Relaxed structures from a DFT study of the ligand transfer F* + BCl3 → Cl* + BFCl2, which hands Cl to a top Sn atom (originally bonded to 5 O and 1 F) on fluorinated rutile SnO2(110), with 9.3 F per nm²

They can include metastable forms and reference structures, such as a clean host or a free molecule. Learned potentials proposed many of the starting structures, and made any amorphous part.

A slab (BCl3F24O84Sn48), relaxed in r2SCAN+rVV10 with the first 78 atoms held:
160
Lattice="11.7086 0 0 4.0184 10.9974 0 0 0 30" pbc="T T F"
F 2.622 1.834 6.001
F 5.241 3.667 6.001
F 7.865 5.499 6.001
F 10.487 7.33 6.001
F 13.108 9.16 6
F 4.019 10.996 6
F 7.162 0.92 6.77
F 9.783 2.751 6.77
F 12.404 4.586 6.769
F 3.317 6.419 6.77
F 5.939 8.251 6.77
F 8.559 10.085 6.769
Sn 11.705 0.003 7.896
Sn 2.618 1.837 7.897
Sn 5.239 3.67 7.898
Sn 7.86 5.502 7.898
Sn 10.481 7.336 7.897
Sn 13.102 9.168 7.897
O 9.626 0.187 8.003
O 4.697 1.655 8.011
O 12.247 2.02 8.004
O 7.318 3.487 8.01
O 3.159 3.853 8.006
O 9.939 5.321 8.011
O 5.781 5.686 8.006
O 12.56 7.154 8.012
O 8.402 7.519 8.005
O 3.473 8.987 8.01
O 11.023 9.352 8.005
O 6.094 10.82 8.011
Sn 5.851 0.004 8.1
Sn 8.472 1.837 8.101
Sn 11.093 3.67 8.098
Sn 13.714 5.503 8.1
Sn 4.627 7.336 8.1
Sn 7.248 9.169 8.099
O 7.161 0.921 9.353
O 9.782 2.755 9.352
O 12.402 4.587 9.352
O 3.316 6.42 9.352
O 5.937 8.254 9.352
O 8.558 10.087 9.352
O 11.704 0.006 9.982
O 2.617 1.838 9.983
O 5.239 3.671 9.983
O 7.86 5.503 9.983
O 10.481 7.336 9.983
O 13.102 9.17 9.983
Sn 1.308 0.92 11.277
Sn 3.929 2.753 11.277
Sn 6.55 4.586 11.278
Sn 9.171 6.419 11.278
Sn 11.792 8.252 11.277
Sn 14.413 10.085 11.277
O 9.217 0.772 11.363
Sn 7.162 0.921 11.416
O 5.106 1.071 11.364
O 11.839 2.604 11.364
Sn 9.783 2.753 11.415
O 7.727 2.903 11.363
O 2.751 4.437 11.364
Sn 12.404 4.586 11.414
O 10.348 4.736 11.364
O 5.373 6.27 11.362
Sn 3.317 6.42 11.415
O 12.969 6.569 11.362
O 7.994 8.103 11.363
Sn 5.938 8.252 11.415
O 3.882 8.402 11.363
O 10.614 9.936 11.362
Sn 8.559 10.085 11.415
O 6.503 10.235 11.362
O 11.706 0.004 12.594
O 2.618 1.837 12.595
O 5.239 3.671 12.595
O 7.86 5.504 12.595
O 10.482 7.336 12.595
O 13.102 9.169 12.594
O 7.16 0.922 13.454
O 9.781 2.756 13.453
O 12.403 4.589 13.453
O 3.316 6.42 13.454
O 5.937 8.253 13.454
O 8.559 10.087 13.454
Sn 11.705 0.005 14.634
Sn 2.617 1.838 14.633
Sn 5.238 3.671 14.632
Sn 7.86 5.504 14.633
Sn 10.481 7.337 14.632
Sn 13.103 9.17 14.633
O 9.649 0.155 14.68
O 4.673 1.688 14.689
O 12.27 1.988 14.68
O 7.295 3.521 14.686
O 3.183 3.82 14.684
O 9.916 5.354 14.686
O 5.804 5.653 14.683
O 12.537 7.188 14.688
O 8.425 7.486 14.683
O 3.45 9.02 14.686
O 11.047 9.319 14.684
O 6.071 10.853 14.686
Sn 5.851 0.005 14.772
Sn 8.472 1.837 14.769
Sn 11.094 3.671 14.768
Sn 13.714 5.503 14.772
Sn 4.627 7.337 14.771
Sn 7.248 9.169 14.771
O 7.166 0.919 16.065
O 9.785 2.75 16.063
O 12.405 4.582 16.065
O 3.318 6.417 16.065
O 5.938 8.252 16.065
O 8.561 10.083 16.065
O 11.699 0.013 16.696
O 2.61 1.843 16.696
O 5.238 3.675 16.694
O 7.858 5.506 16.695
O 10.477 7.339 16.694
O 13.1 9.179 16.696
Sn 3.928 2.756 17.943
Sn 6.548 4.59 17.948
Sn 9.169 6.422 17.948
Sn 11.79 8.253 17.942
Sn 1.307 0.923 17.955
O 5.082 1.105 18.031
O 7.704 2.939 18.035
O 2.772 4.405 18.047
O 10.322 4.77 18.035
O 5.394 6.239 18.045
O 12.945 6.603 18.03
O 8.016 8.072 18.045
O 3.857 8.434 18.036
O 10.638 9.906 18.047
Sn 14.412 10.087 17.956
O 6.482 10.269 18.036
O 9.241 0.744 18.061
O 11.857 2.573 18.061
Sn 9.78 2.758 18.145
Sn 7.159 0.924 18.151
Sn 12.402 4.59 18.151
Sn 3.315 6.421 18.151
Sn 5.935 8.256 18.151
Sn 8.558 10.088 18.151
F 2.631 1.838 19.276
F 5.24 3.67 19.275
F 7.861 5.502 19.278
F 10.482 7.335 19.275
F 13.097 9.157 19.276
F 4.032 10.978 19.267
F 7.138 0.949 20.048
F 12.387 4.618 20.048
F 3.309 6.424 20.048
F 5.938 8.253 20.048
F 8.557 10.095 20.048
F 9.751 2.799 20.051
Cl 9.835 0.035 21.787
Cl 12.313 1.776 21.791
B 10.652 1.504 22.262
Cl 9.851 2.642 23.294

A slab (BCl3F24O84Sn48), relaxed in r2SCAN+rVV10 with the first 78 atoms held:
160
Lattice="11.7086 0 0 4.0184 10.9974 0 0 0 30" pbc="T T F"
F 2.622 1.834 6.001
F 5.241 3.667 6.001
F 7.865 5.499 6.001
F 10.487 7.33 6.001
F 13.108 9.16 6
F 4.019 10.996 6
F 7.162 0.92 6.77
F 9.783 2.751 6.77
F 12.404 4.586 6.769
F 3.317 6.419 6.77
F 5.939 8.251 6.77
F 8.559 10.085 6.769
Sn 11.705 0.003 7.896
Sn 2.618 1.837 7.897
Sn 5.239 3.67 7.898
Sn 7.86 5.502 7.898
Sn 10.481 7.336 7.897
Sn 13.102 9.168 7.897
O 9.626 0.187 8.003
O 4.697 1.655 8.011
O 12.247 2.02 8.004
O 7.318 3.487 8.01
O 3.159 3.853 8.006
O 9.939 5.321 8.011
O 5.781 5.686 8.006
O 12.56 7.154 8.012
O 8.402 7.519 8.005
O 3.473 8.987 8.01
O 11.023 9.352 8.005
O 6.094 10.82 8.011
Sn 5.851 0.004 8.1
Sn 8.472 1.837 8.101
Sn 11.093 3.67 8.098
Sn 13.714 5.503 8.1
Sn 4.627 7.336 8.1
Sn 7.248 9.169 8.099
O 7.161 0.921 9.353
O 9.782 2.755 9.352
O 12.402 4.587 9.352
O 3.316 6.42 9.352
O 5.937 8.254 9.352
O 8.558 10.087 9.352
O 11.704 0.006 9.982
O 2.617 1.838 9.983
O 5.239 3.671 9.983
O 7.86 5.503 9.983
O 10.481 7.336 9.983
O 13.102 9.17 9.983
Sn 1.308 0.92 11.277
Sn 3.929 2.753 11.277
Sn 6.55 4.586 11.278
Sn 9.171 6.419 11.278
Sn 11.792 8.252 11.277
Sn 14.413 10.085 11.277
O 9.217 0.772 11.363
Sn 7.162 0.921 11.416
O 5.106 1.071 11.364
O 11.839 2.604 11.364
Sn 9.783 2.753 11.415
O 7.727 2.903 11.363
O 2.751 4.437 11.364
Sn 12.404 4.586 11.414
O 10.348 4.736 11.364
O 5.373 6.27 11.362
Sn 3.317 6.42 11.415
O 12.969 6.569 11.362
O 7.994 8.103 11.363
Sn 5.938 8.252 11.415
O 3.882 8.402 11.363
O 10.614 9.936 11.362
Sn 8.559 10.085 11.415
O 6.503 10.235 11.362
O 11.706 0.004 12.594
O 2.618 1.837 12.595
O 5.239 3.671 12.595
O 7.86 5.504 12.595
O 10.482 7.336 12.595
O 13.102 9.169 12.594
O 7.163 0.919 13.453
O 9.785 2.752 13.453
O 12.405 4.585 13.453
O 3.317 6.419 13.454
O 5.939 8.251 13.454
O 8.559 10.083 13.453
Sn 11.706 0.003 14.631
Sn 2.619 1.837 14.633
Sn 5.24 3.669 14.635
Sn 7.86 5.501 14.634
Sn 10.482 7.335 14.631
Sn 13.103 9.168 14.632
O 9.65 0.153 14.685
O 4.675 1.687 14.681
O 12.272 1.986 14.689
O 7.296 3.519 14.68
O 3.184 3.819 14.687
O 9.916 5.353 14.683
O 5.805 5.652 14.687
O 12.538 7.186 14.682
O 8.426 7.484 14.689
O 3.45 9.019 14.682
O 11.047 9.318 14.686
O 6.072 10.852 14.683
Sn 5.851 0.003 14.769
Sn 8.473 1.837 14.769
Sn 11.094 3.67 14.772
Sn 13.715 5.503 14.771
Sn 4.627 7.335 14.772
Sn 7.249 9.168 14.772
O 7.159 0.925 16.062
O 9.78 2.756 16.065
O 12.402 4.589 16.064
O 3.316 6.42 16.066
O 5.936 8.255 16.065
O 8.558 10.09 16.065
O 2.626 1.831 16.696
O 5.245 3.662 16.698
O 7.862 5.492 16.696
O 10.487 7.332 16.693
O 13.105 9.165 16.694
O 4.017 10.996 16.693
Sn 1.308 0.919 17.943
Sn 9.173 6.419 17.941
Sn 11.795 8.25 17.948
Sn 14.415 10.082 17.947
O 9.241 0.735 18.032
O 11.864 2.57 18.032
Sn 3.929 2.751 17.955
O 2.771 4.401 18.039
Sn 6.551 4.585 17.958
O 10.324 4.766 18.045
O 5.399 6.238 18.038
O 12.949 6.601 18.045
O 8.017 8.069 18.03
O 3.86 8.432 18.046
O 10.641 9.901 18.034
O 6.483 10.267 18.047
Sn 7.165 0.916 18.143
O 5.088 1.101 18.061
O 7.704 2.931 18.062
Sn 9.786 2.75 18.151
Sn 12.404 4.586 18.15
Sn 3.32 6.415 18.152
Sn 5.939 8.251 18.151
Sn 8.561 10.082 18.151
F 11.705 0.005 19.275
F 2.607 1.836 19.277
F 5.219 3.693 19.267
F 7.865 5.517 19.276
F 10.48 7.336 19.274
F 13.102 9.17 19.278
F 7.199 0.874 20.048
F 9.809 2.723 20.048
F 12.393 4.59 20.047
F 3.323 6.413 20.049
F 5.944 8.251 20.049
F 8.576 10.052 20.048
Cl 4.661 1.886 21.798
Cl 7.109 3.667 21.765
B 6.323 2.181 22.247
Cl 7.161 1.056 23.263

A slab (BCl3F24O84Sn48), relaxed in r2SCAN+rVV10 with the first 78 atoms held:
160
Lattice="11.7086 0 0 4.0184 10.9974 0 0 0 30" pbc="T T F"
F 2.622 1.834 6.001
F 5.241 3.667 6.001
F 7.865 5.499 6.001
F 10.487 7.33 6.001
F 13.108 9.16 6
F 4.019 10.996 6
F 7.162 0.92 6.77
F 9.783 2.751 6.77
F 12.404 4.586 6.769
F 3.317 6.419 6.77
F 5.939 8.251 6.77
F 8.559 10.085 6.769
Sn 11.705 0.003 7.896
Sn 2.618 1.837 7.897
Sn 5.239 3.67 7.898
Sn 7.86 5.502 7.898
Sn 10.481 7.336 7.897
Sn 13.102 9.168 7.897
O 9.626 0.187 8.003
O 4.697 1.655 8.011
O 12.247 2.02 8.004
O 7.318 3.487 8.01
O 3.159 3.853 8.006
O 9.939 5.321 8.011
O 5.781 5.686 8.006
O 12.56 7.154 8.012
O 8.402 7.519 8.005
O 3.473 8.987 8.01
O 11.023 9.352 8.005
O 6.094 10.82 8.011
Sn 5.851 0.004 8.1
Sn 8.472 1.837 8.101
Sn 11.093 3.67 8.098
Sn 13.714 5.503 8.1
Sn 4.627 7.336 8.1
Sn 7.248 9.169 8.099
O 7.161 0.921 9.353
O 9.782 2.755 9.352
O 12.402 4.587 9.352
O 3.316 6.42 9.352
O 5.937 8.254 9.352
O 8.558 10.087 9.352
O 11.704 0.006 9.982
O 2.617 1.838 9.983
O 5.239 3.671 9.983
O 7.86 5.503 9.983
O 10.481 7.336 9.983
O 13.102 9.17 9.983
Sn 1.308 0.92 11.277
Sn 3.929 2.753 11.277
Sn 6.55 4.586 11.278
Sn 9.171 6.419 11.278
Sn 11.792 8.252 11.277
Sn 14.413 10.085 11.277
O 9.217 0.772 11.363
Sn 7.162 0.921 11.416
O 5.106 1.071 11.364
O 11.839 2.604 11.364
Sn 9.783 2.753 11.415
O 7.727 2.903 11.363
O 2.751 4.437 11.364
Sn 12.404 4.586 11.414
O 10.348 4.736 11.364
O 5.373 6.27 11.362
Sn 3.317 6.42 11.415
O 12.969 6.569 11.362
O 7.994 8.103 11.363
Sn 5.938 8.252 11.415
O 3.882 8.402 11.363
O 10.614 9.936 11.362
Sn 8.559 10.085 11.415
O 6.503 10.235 11.362
O 11.706 0.004 12.594
O 2.618 1.837 12.595
O 5.239 3.671 12.595
O 7.86 5.504 12.595
O 10.482 7.336 12.595
O 13.102 9.169 12.594
O 7.163 0.92 13.454
O 9.783 2.753 13.454
O 12.405 4.586 13.453
O 3.317 6.419 13.453
O 5.938 8.251 13.454
O 8.56 10.084 13.454
Sn 11.706 0.004 14.632
Sn 2.618 1.837 14.634
Sn 5.239 3.669 14.633
Sn 7.86 5.502 14.632
Sn 10.482 7.336 14.632
Sn 13.103 9.168 14.632
O 9.65 0.153 14.685
O 4.674 1.687 14.684
O 12.271 1.986 14.686
O 7.295 3.52 14.683
O 3.184 3.819 14.686
O 9.916 5.353 14.683
O 5.804 5.652 14.686
O 12.538 7.186 14.683
O 8.425 7.485 14.685
O 3.45 9.019 14.683
O 11.047 9.318 14.685
O 6.072 10.852 14.683
Sn 5.852 0.004 14.771
Sn 8.472 1.837 14.772
Sn 11.093 3.67 14.77
Sn 13.715 5.503 14.77
Sn 4.627 7.336 14.772
Sn 7.248 9.168 14.771
O 7.158 0.925 16.066
O 9.784 2.753 16.066
O 12.405 4.585 16.064
O 3.317 6.418 16.065
O 5.935 8.257 16.066
O 8.557 10.088 16.065
O 0 0.001 16.695
O 2.621 1.833 16.699
O 5.241 3.666 16.695
O 7.861 5.499 16.694
O 10.482 7.335 16.693
O 13.106 9.167 16.693
Sn 6.551 4.586 17.947
Sn 9.171 6.418 17.945
Sn 11.793 8.251 17.945
Sn 14.413 10.084 17.947
O 9.241 0.739 18.038
Sn 1.306 0.918 17.951
O 11.864 2.572 18.048
Sn 3.932 2.754 17.95
O 7.704 2.935 18.046
O 2.774 4.402 18.045
O 10.324 4.767 18.035
O 5.395 6.236 18.039
O 12.948 6.603 18.033
O 8.013 8.065 18.028
O 3.86 8.434 18.045
O 10.644 9.904 18.028
O 5.082 1.099 18.058
Sn 12.403 4.588 18.148
Sn 8.563 10.079 18.149
O 6.484 10.268 18.058
Sn 7.163 0.92 18.153
Sn 9.784 2.753 18.153
Sn 3.317 6.418 18.152
Sn 5.938 8.251 18.152
F 11.697 0.006 19.276
F 2.611 1.847 19.275
F 5.241 3.677 19.276
F 7.86 5.504 19.276
F 10.481 7.336 19.273
F 13.102 9.168 19.276
F 12.381 4.626 20.044
F 3.309 6.417 20.049
F 8.61 10.012 20.043
F 7.178 0.911 20.051
F 9.785 2.759 20.05
F 5.939 8.236 20.05
Cl 4.582 1.651 21.944
Cl 6.122 10.934 21.927
B 2.852 1.502 22.102
Cl 1.878 2.909 22.385

A slab (ClF23O84Sn48), relaxed in r2SCAN+rVV10 with the first 78 atoms held:
156
Lattice="11.7086 0 0 4.0184 10.9974 0 0 0 30" pbc="T T F"
F 2.622 1.834 6.001
F 5.241 3.667 6.001
F 7.865 5.499 6.001
F 10.487 7.33 6.001
F 13.108 9.16 6
F 4.019 10.996 6
F 7.162 0.92 6.77
F 9.783 2.751 6.77
F 12.404 4.586 6.769
F 3.317 6.419 6.77
F 5.939 8.251 6.77
F 8.559 10.085 6.769
Sn 11.705 0.003 7.896
Sn 2.618 1.837 7.897
Sn 5.239 3.67 7.898
Sn 7.86 5.502 7.898
Sn 10.481 7.336 7.897
Sn 13.102 9.168 7.897
O 9.626 0.187 8.003
O 4.697 1.655 8.011
O 12.247 2.02 8.004
O 7.318 3.487 8.01
O 3.159 3.853 8.006
O 9.939 5.321 8.011
O 5.781 5.686 8.006
O 12.56 7.154 8.012
O 8.402 7.519 8.005
O 3.473 8.987 8.01
O 11.023 9.352 8.005
O 6.094 10.82 8.011
Sn 5.851 0.004 8.1
Sn 8.472 1.837 8.101
Sn 11.093 3.67 8.098
Sn 13.714 5.503 8.1
Sn 4.627 7.336 8.1
Sn 7.248 9.169 8.099
O 7.161 0.921 9.353
O 9.782 2.755 9.352
O 12.402 4.587 9.352
O 3.316 6.42 9.352
O 5.937 8.254 9.352
O 8.558 10.087 9.352
O 11.704 0.006 9.982
O 2.617 1.838 9.983
O 5.239 3.671 9.983
O 7.86 5.503 9.983
O 10.481 7.336 9.983
O 13.102 9.17 9.983
Sn 1.308 0.92 11.277
Sn 3.929 2.753 11.277
Sn 6.55 4.586 11.278
Sn 9.171 6.419 11.278
Sn 11.792 8.252 11.277
Sn 14.413 10.085 11.277
O 9.217 0.772 11.363
Sn 7.162 0.921 11.416
O 5.106 1.071 11.364
O 11.839 2.604 11.364
Sn 9.783 2.753 11.415
O 7.727 2.903 11.363
O 2.751 4.437 11.364
Sn 12.404 4.586 11.414
O 10.348 4.736 11.364
O 5.373 6.27 11.362
Sn 3.317 6.42 11.415
O 12.969 6.569 11.362
O 7.994 8.103 11.363
Sn 5.938 8.252 11.415
O 3.882 8.402 11.363
O 10.614 9.936 11.362
Sn 8.559 10.085 11.415
O 6.503 10.235 11.362
O 11.706 0.004 12.594
O 2.618 1.837 12.595
O 5.239 3.671 12.595
O 7.86 5.504 12.595
O 10.482 7.336 12.595
O 13.102 9.169 12.594
O 7.162 0.921 13.459
O 9.778 2.751 13.455
O 12.405 4.587 13.452
O 3.317 6.42 13.453
O 5.937 8.252 13.452
O 8.563 10.088 13.455
Sn 11.705 0.005 14.631
Sn 2.618 1.837 14.631
Sn 5.239 3.67 14.632
Sn 7.86 5.503 14.632
Sn 10.481 7.337 14.631
Sn 13.103 9.169 14.631
O 9.649 0.153 14.687
O 4.674 1.689 14.687
O 12.271 1.987 14.682
O 7.294 3.521 14.687
O 3.183 3.82 14.684
O 9.916 5.354 14.683
O 5.804 5.653 14.684
O 12.537 7.187 14.684
O 8.425 7.485 14.683
O 3.45 9.02 14.684
O 11.047 9.318 14.687
O 6.071 10.852 14.682
Sn 5.855 0.007 14.783
Sn 8.468 1.834 14.783
Sn 11.093 3.67 14.765
Sn 13.715 5.503 14.77
Sn 4.627 7.336 14.771
Sn 7.249 9.17 14.765
O 7.161 0.921 16.089
O 9.786 2.756 16.063
O 12.404 4.586 16.062
O 3.316 6.42 16.065
O 5.938 8.253 16.063
O 8.555 10.084 16.063
O 11.707 0.005 16.692
O 2.617 1.837 16.693
O 5.237 3.673 16.694
O 7.861 5.505 16.693
O 10.481 7.335 16.693
O 13.104 9.167 16.694
Sn 1.307 0.921 17.945
Sn 3.927 2.754 17.943
Sn 6.55 4.588 17.944
Sn 9.171 6.42 17.945
Sn 11.792 8.251 17.943
Sn 14.414 10.085 17.942
O 9.247 0.742 18.034
O 5.077 1.101 18.036
O 11.865 2.573 18.037
O 7.708 2.941 18.036
O 2.775 4.405 18.041
O 10.327 4.772 18.037
O 5.395 6.237 18.041
O 12.947 6.602 18.041
O 8.014 8.068 18.037
O 3.858 8.435 18.04
O 10.633 9.898 18.034
O 6.476 10.267 18.037
Sn 9.787 2.757 18.142
Sn 12.405 4.588 18.148
Sn 3.317 6.42 18.15
Sn 5.937 8.252 18.148
Sn 8.555 10.083 18.143
Sn 7.162 0.921 18.201
F 11.704 0.005 19.275
F 2.617 1.838 19.276
F 5.24 3.67 19.274
F 7.86 5.504 19.276
F 10.482 7.337 19.276
F 13.102 9.17 19.273
F 9.809 2.772 20.041
F 12.405 4.589 20.046
F 3.317 6.419 20.048
F 5.934 8.252 20.046
F 8.534 10.067 20.041
Cl 7.165 0.917 20.511
